Relaxed crystal structures

Sc2SbSe (Pmmn), relaxed in r2SCAN:
{"group": "Pmmn", "origin": 2, "cell": {"a": 4.016, "b": 6.66, "c": 6.992}, "sites": [["Sc", "4e", 0.25, 0.0021, 0.2383], ["Sb", "2a", 0.25, 0.25, 0.5827], ["Se", "2b", 0.25, 0.75, 0.9197]]}

Sb5Se (Cm), relaxed in r2SCAN:
{"group": "Cm", "cell": {"a": 14.44, "b": 4.381, "c": 6.237, "beta": 116.04}, "sites": [["Sb", "2a", 0, 0, 0], ["Sb", "2a", -0.0137, 0, 0.5149], ["Sb", "2a", 0.3161, 0, 0.8596], ["Sb", "2a", 0.3367, 0, 0.3498], ["Sb", "2a", 0.6501, 0, 0.1803], ["Se", "2a", 0.6806, 0, 0.7153]]}
